Relaxed surfaces of Rh3Pt4As8P6 (P21/c)

Miller indices refer to the conventional cell with roughly a = 20.2 Å, b = 5.9 Å, c = 5.9 Å, beta = 93.3°. A slab's termination, or an adsorbate's site, needn't be the most stable one. Unless it was free, the lattice is the bulk crystal's, which may come from another functional.

A (100) slab (16 As, 12 P, 8 Pt and 6 Rh atoms), relaxed in r2SCAN with the first 20 atoms held:
42
Lattice="5.897 0 0 0 5.8951 0 0 0 32.9465" pbc="T T F"
As 5.204 0.724 5.909
As 2.255 2.224 5.909
Pt 3.01 0.035 6.772
Pt 0.062 2.913 6.772
As 3.646 3.583 7.326
As 0.698 5.26 7.326
As 3.681 0.721 9.024
As 0.732 2.227 9.024
Rh 0 0 9.644
Rh 2.948 2.948 9.644
As 5.205 3.641 10.347
As 2.257 5.202 10.347
As 5.202 0.659 11.904
As 2.254 2.288 11.904
Pt 2.932 0.011 12.669
Pt 5.88 2.937 12.669
As 3.604 3.619 13.368
As 0.655 5.223 13.368
As 3.59 0.668 15
As 0.642 2.28 15
Pt 2.941 2.991 15.707
Pt 5.89 5.851 15.707
P 5.204 3.617 16.318
P 2.255 5.226 16.318
P 5.269 0.681 17.93
P 2.32 2.267 17.93
Rh 0.026 2.953 18.549
Rh 2.975 5.889 18.549
P 3.723 3.681 18.919
P 0.775 5.162 18.919
P 3.754 0.747 20.617
P 0.805 2.2 20.617
Rh 1.556 0.009 20.993
Rh 4.504 2.939 20.993
P 2.226 3.624 21.592
P 5.174 5.218 21.592
P 2.108 0.661 23.282
P 5.057 2.287 23.282
Pt 4.388 0.01 23.669
Pt 1.439 2.938 23.669
As 3.63 3.67 24.493
As 0.681 5.173 24.493

A (100) slab with H added as an adsorbate (32 As, 1 H, 24 P, 16 Pt and 12 Rh atoms), relaxed in r2SCAN with the first 44 atoms held:
85
Lattice="5.897 5.8951 0 -5.897 5.8951 0 0 0 32.9465" pbc="T T F"
As -2.223 3.668 5.964
As -5.171 5.174 5.964
As 0.726 5.174 5.964
As -2.223 9.563 5.964
Pt 1.483 2.939 6.79
Pt -1.465 5.903 6.79
Pt 4.432 5.903 6.79
Pt 1.483 8.834 6.79
P -0.796 2.287 7.178
P -3.745 6.555 7.178
P 2.152 6.555 7.178
P -0.796 8.182 7.178
P 2.264 3.625 8.867
P -0.684 5.217 8.867
P 5.213 5.217 8.867
P 2.264 9.52 8.867
Rh -1.353 2.946 9.466
Rh -4.302 5.897 9.466
Rh 1.595 5.897 9.466
Rh -1.353 8.841 9.466
P 0.845 2.207 9.849
P -2.103 6.636 9.849
P 3.794 6.636 9.849
P 0.845 8.102 9.849
P -2.164 3.688 11.518
P -5.113 5.154 11.518
P 0.784 5.154 11.518
P -2.164 9.584 11.518
Rh 0.034 2.949 11.9
Rh -2.914 5.893 11.9
Rh 2.983 5.893 11.9
Rh 0.034 8.844 11.9
P -0.619 0.68 12.514
P -0.619 6.575 12.514
P -3.567 8.163 12.514
P 2.33 8.163 12.514
P -0.692 3.616 14.122
P -3.641 5.226 14.122
P 2.256 5.226 14.122
P -0.692 9.511 14.122
Pt -2.954 2.995 14.739
Pt 2.943 2.995 14.739
Pt -0.006 5.848 14.739
Pt -0.006 11.743 14.739
As 0.642 2.278 15.445
As -2.307 6.564 15.446
As 3.589 6.564 15.447
As 0.641 8.174 15.446
As -2.292 3.63 17.072
As 3.603 3.627 17.081
As 0.657 5.217 17.076
As 0.655 11.112 17.077
Pt -0.018 2.937 17.77
Pt -2.968 5.909 17.775
Pt 2.93 5.909 17.778
Pt -0.018 8.831 17.774
As 2.254 2.284 18.534
As -0.696 6.562 18.518
As 5.201 6.562 18.52
As 2.253 8.183 18.519
As -0.714 3.672 20.073
As -3.664 5.196 20.087
As 2.237 5.194 20.097
As -0.71 9.554 20.085
Rh -2.953 2.969 20.789
Rh 2.942 2.96 20.821
Rh -0.005 5.896 20.797
Rh 5.888 5.896 20.797
As 0.714 2.254 21.387
As -2.223 6.614 21.4
As 3.667 6.627 21.403
As 0.724 8.14 21.411
As -2.272 3.599 23.09
As 3.676 3.674 23.068
As -5.22 5.277 23.108
As 0.679 5.286 23.12
Pt 0.01 2.94 23.676
Pt -2.896 5.906 23.682
Pt 2.988 5.973 23.674
Pt 0.046 8.833 23.674
As 2.246 2.255 24.372
As -0.714 0.744 24.543
As -0.715 6.634 24.527
As 2.229 8.152 24.543
H 2.534 2.567 25.829

A (100) slab with H added as an adsorbate (32 As, 1 H, 24 P, 16 Pt and 12 Rh atoms), relaxed in r2SCAN with the first 40 atoms held:
85
Lattice="5.897 5.8951 0 -5.897 5.8951 0 0 0 32.9465" pbc="T T F"
As -0.693 0.724 5.909
As -0.693 6.619 5.909
As -3.642 8.119 5.909
As 2.255 8.119 5.909
Pt 0.062 2.913 6.772
Pt -2.887 5.93 6.772
Pt 3.01 5.93 6.772
Pt 0.062 8.808 6.772
As -2.251 3.583 7.326
As -5.199 5.26 7.326
As 0.698 5.26 7.326
As -2.251 9.478 7.326
As 0.732 2.227 9.024
As -2.216 6.616 9.024
As 3.681 6.616 9.024
As 0.732 8.122 9.024
Rh 0 0 9.644
Rh -2.948 2.948 9.644
Rh 2.948 2.948 9.644
Rh 0 5.895 9.644
As -0.692 3.641 10.347
As -3.64 5.202 10.347
As 2.257 5.202 10.347
As -0.692 9.536 10.347
As 2.254 2.288 11.904
As -0.695 6.554 11.904
As 5.202 6.554 11.904
As 2.254 8.183 11.904
Pt -0.017 2.937 12.669
Pt -2.965 5.906 12.669
Pt 2.932 5.906 12.669
Pt -0.017 8.832 12.669
As -2.293 3.619 13.368
As 3.604 3.619 13.368
As 0.655 5.223 13.368
As 0.655 11.118 13.368
As 0.642 2.28 15
As -2.307 6.563 15
As 3.59 6.563 15
As 0.642 8.175 15
Pt -2.955 2.99 15.709
Pt 2.942 2.992 15.711
Pt -0.007 5.852 15.71
Pt -0.008 11.747 15.709
P -0.691 3.617 16.318
P -3.641 5.225 16.316
P 2.256 5.228 16.322
P -0.691 9.512 16.319
P -0.627 0.683 17.931
P -0.623 6.578 17.929
P -3.574 8.163 17.929
P 2.321 8.161 17.931
Rh 0.031 2.955 18.549
Rh -2.92 5.892 18.545
Rh 2.971 5.888 18.565
Rh 0.031 8.85 18.553
P -2.173 3.68 18.918
P -5.12 5.162 18.916
P 0.77 5.159 18.93
P -2.172 9.576 18.925
P 0.814 2.205 20.614
P 3.769 6.642 20.612
P -2.136 6.656 20.594
P 0.815 8.103 20.621
Rh -1.381 2.943 20.991
Rh -4.326 5.911 20.987
Rh 1.562 5.904 21.023
Rh -1.377 8.839 20.998
P 2.248 3.625 21.589
P -0.73 5.227 21.555
P 5.191 5.218 21.598
P 2.24 9.53 21.587
P -0.783 2.281 23.283
P -3.735 6.546 23.257
P 2.203 6.61 23.271
P -0.788 8.194 23.301
Pt 1.51 2.898 23.698
Pt -1.484 5.914 23.703
Pt 4.444 5.909 23.693
Pt 1.494 8.853 23.689
As 0.763 5.177 24.36
As -2.204 3.675 24.525
As -5.157 5.182 24.517
As -2.199 9.561 24.529
H 0.987 5.454 25.836

A (100) slab with S added as an adsorbate (32 As, 24 P, 16 Pt, 12 Rh and 1 S atoms), relaxed in r2SCAN with the first 44 atoms held:
85
Lattice="5.897 5.8951 0 -5.897 5.8951 0 0 0 32.9465" pbc="T T F"
As -2.223 3.668 5.964
As -5.171 5.174 5.964
As 0.726 5.174 5.964
As -2.223 9.563 5.964
Pt 1.483 2.939 6.79
Pt -1.465 5.903 6.79
Pt 4.432 5.903 6.79
Pt 1.483 8.834 6.79
P -0.796 2.287 7.178
P -3.745 6.555 7.178
P 2.152 6.555 7.178
P -0.796 8.182 7.178
P 2.264 3.625 8.867
P -0.684 5.217 8.867
P 5.213 5.217 8.867
P 2.264 9.52 8.867
Rh -1.353 2.946 9.466
Rh -4.302 5.897 9.466
Rh 1.595 5.897 9.466
Rh -1.353 8.841 9.466
P 0.845 2.207 9.849
P -2.103 6.636 9.849
P 3.794 6.636 9.849
P 0.845 8.102 9.849
P -2.164 3.688 11.518
P -5.113 5.154 11.518
P 0.784 5.154 11.518
P -2.164 9.584 11.518
Rh 0.034 2.949 11.9
Rh -2.914 5.893 11.9
Rh 2.983 5.893 11.9
Rh 0.034 8.844 11.9
P -0.619 0.68 12.514
P -0.619 6.575 12.514
P -3.567 8.163 12.514
P 2.33 8.163 12.514
P -0.692 3.616 14.122
P -3.641 5.226 14.122
P 2.256 5.226 14.122
P -0.692 9.511 14.122
Pt -2.954 2.995 14.739
Pt 2.943 2.995 14.739
Pt -0.006 5.848 14.739
Pt -0.006 11.743 14.739
As 0.641 2.279 15.447
As -2.305 6.565 15.444
As 3.589 6.563 15.448
As 0.642 8.173 15.445
As -2.289 3.628 17.071
As 3.605 3.628 17.08
As 0.657 5.215 17.081
As 0.655 11.109 17.071
Pt -0.019 2.938 17.773
Pt -2.966 5.904 17.768
Pt 2.926 5.908 17.778
Pt -0.018 8.827 17.775
As 2.251 2.281 18.52
As -0.686 6.554 18.539
As 5.199 6.562 18.514
As 2.256 8.178 18.514
As -0.714 3.664 20.097
As -3.676 5.167 20.051
As 2.232 5.196 20.108
As -0.714 9.546 20.078
Rh -2.945 2.947 20.79
Rh 2.933 2.958 20.804
Rh 5.881 5.888 20.781
Rh -0.008 5.894 20.858
As -2.251 6.604 21.325
As 0.71 2.23 21.397
As 3.671 6.607 21.417
As 0.733 8.13 21.396
As -2.222 9.55 23.031
As -2.27 3.52 23.112
As 0.72 5.143 23.147
As -5.249 5.252 23.073
Pt -2.945 5.859 23.528
Pt 0.051 8.866 23.644
Pt 0.005 2.861 23.75
Pt 2.964 5.917 23.691
As -0.848 6.726 24.306
As -3.581 8.048 24.359
As 2.198 8.094 24.545
As 5.146 6.571 24.57
S -2.304 7.349 26.126

A (100) slab with S added as an adsorbate (32 As, 24 P, 16 Pt, 12 Rh and 1 S atoms), relaxed in r2SCAN with the first 40 atoms held:
85
Lattice="5.897 5.8951 0 -5.897 5.8951 0 0 0 32.9465" pbc="T T F"
As -0.693 0.724 5.909
As -0.693 6.619 5.909
As -3.642 8.119 5.909
As 2.255 8.119 5.909
Pt 0.062 2.913 6.772
Pt -2.887 5.93 6.772
Pt 3.01 5.93 6.772
Pt 0.062 8.808 6.772
As -2.251 3.583 7.326
As -5.199 5.26 7.326
As 0.698 5.26 7.326
As -2.251 9.478 7.326
As 0.732 2.227 9.024
As -2.216 6.616 9.024
As 3.681 6.616 9.024
As 0.732 8.122 9.024
Rh 0 0 9.644
Rh -2.948 2.948 9.644
Rh 2.948 2.948 9.644
Rh 0 5.895 9.644
As -0.692 3.641 10.347
As -3.64 5.202 10.347
As 2.257 5.202 10.347
As -0.692 9.536 10.347
As 2.254 2.288 11.904
As -0.695 6.554 11.904
As 5.202 6.554 11.904
As 2.254 8.183 11.904
Pt -0.017 2.937 12.669
Pt -2.965 5.906 12.669
Pt 2.932 5.906 12.669
Pt -0.017 8.832 12.669
As -2.293 3.619 13.368
As 3.604 3.619 13.368
As 0.655 5.223 13.368
As 0.655 11.118 13.368
As 0.642 2.28 15
As -2.307 6.563 15
As 3.59 6.563 15
As 0.642 8.175 15
Pt -2.955 2.992 15.708
Pt 2.941 2.992 15.705
Pt -0.006 5.851 15.71
Pt -0.008 11.746 15.705
P -0.69 3.617 16.321
P -3.641 5.224 16.319
P 2.258 5.229 16.323
P -0.692 9.512 16.318
P -0.625 0.679 17.929
P -0.624 6.572 17.933
P -3.573 8.163 17.924
P 2.328 8.163 17.934
Rh -2.916 5.889 18.548
Rh 0.027 8.846 18.547
Rh 0.032 2.954 18.553
Rh 2.98 5.89 18.554
P -2.165 3.685 18.928
P -5.119 5.154 18.91
P 0.774 5.161 18.938
P -2.173 9.586 18.905
P 0.813 2.19 20.605
P -2.141 6.635 20.609
P 3.752 6.641 20.639
P 0.817 8.087 20.605
Rh -1.38 2.94 21.005
Rh -4.334 5.894 20.981
Rh 1.557 5.891 21.006
Rh -1.386 8.843 20.969
P 2.233 3.616 21.564
P 5.192 5.229 21.613
P 2.243 9.521 21.585
P -0.747 5.214 21.659
P -0.649 8.162 23.146
P -3.693 6.54 23.222
P -0.765 2.323 23.283
P 2.24 6.556 23.298
Pt 1.533 2.921 23.673
Pt 1.572 8.848 23.694
Pt 4.53 5.94 23.753
Pt -1.385 6.001 23.8
As -2.093 9.353 24.426
As -5.058 5.197 24.543
As -2.158 3.686 24.58
As 0.87 5.183 24.596
S -1.884 7.579 25.806

A (100) slab with S added as an adsorbate (32 As, 24 P, 16 Pt, 12 Rh and 1 S atoms), relaxed in r2SCAN with the first 44 atoms held:
85
Lattice="5.897 5.8951 0 -5.897 5.8951 0 0 0 32.9465" pbc="T T F"
As -2.223 3.668 5.964
As -5.171 5.174 5.964
As 0.726 5.174 5.964
As -2.223 9.563 5.964
Pt 1.483 2.939 6.79
Pt -1.465 5.903 6.79
Pt 4.432 5.903 6.79
Pt 1.483 8.834 6.79
P -0.796 2.287 7.178
P -3.745 6.555 7.178
P 2.152 6.555 7.178
P -0.796 8.182 7.178
P 2.264 3.625 8.867
P -0.684 5.217 8.867
P 5.213 5.217 8.867
P 2.264 9.52 8.867
Rh -1.353 2.946 9.466
Rh -4.302 5.897 9.466
Rh 1.595 5.897 9.466
Rh -1.353 8.841 9.466
P 0.845 2.207 9.849
P -2.103 6.636 9.849
P 3.794 6.636 9.849
P 0.845 8.102 9.849
P -2.164 3.688 11.518
P -5.113 5.154 11.518
P 0.784 5.154 11.518
P -2.164 9.584 11.518
Rh 0.034 2.949 11.9
Rh -2.914 5.893 11.9
Rh 2.983 5.893 11.9
Rh 0.034 8.844 11.9
P -0.619 0.68 12.514
P -0.619 6.575 12.514
P -3.567 8.163 12.514
P 2.33 8.163 12.514
P -0.692 3.616 14.122
P -3.641 5.226 14.122
P 2.256 5.226 14.122
P -0.692 9.511 14.122
Pt -2.954 2.995 14.739
Pt 2.943 2.995 14.739
Pt -0.006 5.848 14.739
Pt -0.006 11.743 14.739
As 0.64 2.28 15.45
As -2.309 6.564 15.444
As 3.59 6.563 15.445
As 0.64 8.175 15.447
As -2.292 3.628 17.075
As 3.597 3.622 17.083
As 0.656 5.215 17.075
As 0.654 11.11 17.076
Pt -0.018 2.934 17.784
Pt -2.971 5.91 17.769
Pt 2.934 5.908 17.77
Pt -0.023 8.832 17.775
As 2.244 2.284 18.545
As -0.703 6.565 18.507
As 5.205 6.557 18.53
As 2.25 8.179 18.518
As -0.699 3.638 20.104
As -3.659 5.181 20.083
As 2.243 5.183 20.077
As -0.722 9.546 20.1
Rh -2.946 2.948 20.795
Rh 2.93 2.953 20.818
Rh -0.003 5.893 20.761
Rh -0.003 11.774 20.801
As -2.23 6.609 21.388
As 3.679 6.61 21.396
As 0.728 8.14 21.421
As 0.689 2.233 21.528
As 0.766 5.257 22.943
As -2.283 3.587 23.079
As -5.244 5.264 23.112
As -2.247 9.467 23.13
Pt -2.931 5.913 23.654
Pt 3.017 5.936 23.67
Pt 0.075 8.824 23.744
Pt 0.052 3.042 23.819
As -0.667 6.424 24.422
As 2.275 8.128 24.544
As -0.712 0.751 24.551
As -3.622 8.108 24.568
S -0.342 4.646 25.763

A (100) slab with S added as an adsorbate (32 As, 24 P, 16 Pt, 12 Rh and 1 S atoms), relaxed in r2SCAN with the first 44 atoms held:
85
Lattice="5.897 5.8951 0 -5.897 5.8951 0 0 0 32.9465" pbc="T T F"
As -2.223 3.668 5.964
As -5.171 5.174 5.964
As 0.726 5.174 5.964
As -2.223 9.563 5.964
Pt 1.483 2.939 6.79
Pt -1.465 5.903 6.79
Pt 4.432 5.903 6.79
Pt 1.483 8.834 6.79
P -0.796 2.287 7.178
P -3.745 6.555 7.178
P 2.152 6.555 7.178
P -0.796 8.182 7.178
P 2.264 3.625 8.867
P -0.684 5.217 8.867
P 5.213 5.217 8.867
P 2.264 9.52 8.867
Rh -1.353 2.946 9.466
Rh -4.302 5.897 9.466
Rh 1.595 5.897 9.466
Rh -1.353 8.841 9.466
P 0.845 2.207 9.849
P -2.103 6.636 9.849
P 3.794 6.636 9.849
P 0.845 8.102 9.849
P -2.164 3.688 11.518
P -5.113 5.154 11.518
P 0.784 5.154 11.518
P -2.164 9.584 11.518
Rh 0.034 2.949 11.9
Rh -2.914 5.893 11.9
Rh 2.983 5.893 11.9
Rh 0.034 8.844 11.9
P -0.619 0.68 12.514
P -0.619 6.575 12.514
P -3.567 8.163 12.514
P 2.33 8.163 12.514
P -0.692 3.616 14.122
P -3.641 5.226 14.122
P 2.256 5.226 14.122
P -0.692 9.511 14.122
Pt -2.954 2.995 14.739
Pt 2.943 2.995 14.739
Pt -0.006 5.848 14.739
Pt -0.006 11.743 14.739
As 0.641 2.278 15.446
As -2.307 6.564 15.446
As 3.59 6.564 15.446
As 0.642 8.173 15.445
As -2.29 3.625 17.076
As 3.605 3.627 17.074
As 0.656 5.214 17.081
As 0.658 11.109 17.073
Pt -0.019 2.933 17.779
Pt -2.966 5.906 17.77
Pt 2.932 5.909 17.775
Pt -0.018 8.831 17.774
As 2.253 2.28 18.515
As -0.694 6.56 18.528
As 5.205 6.557 18.522
As 2.254 8.178 18.521
As -0.714 3.653 20.098
As -3.656 5.177 20.082
As 2.244 5.184 20.085
As -0.713 9.546 20.082
Rh 2.944 2.946 20.784
Rh 0.002 5.886 20.812
Rh 2.942 8.844 20.803
Rh -0.001 11.772 20.799
As 0.723 2.221 21.4
As -2.222 6.6 21.391
As 3.677 6.605 21.403
As 0.718 8.118 21.4
As 0.738 5.192 23.047
As -2.261 3.577 23.114
As -5.223 5.273 23.121
As -2.27 9.479 23.087
Pt 0.055 2.896 23.671
Pt -2.911 5.929 23.655
Pt 3.01 5.915 23.666
Pt 0.048 8.835 23.661
As -0.684 6.597 24.429
As -0.714 0.724 24.549
As -3.651 8.117 24.517
As 2.23 8.109 24.499
S -0.567 6.261 26.479
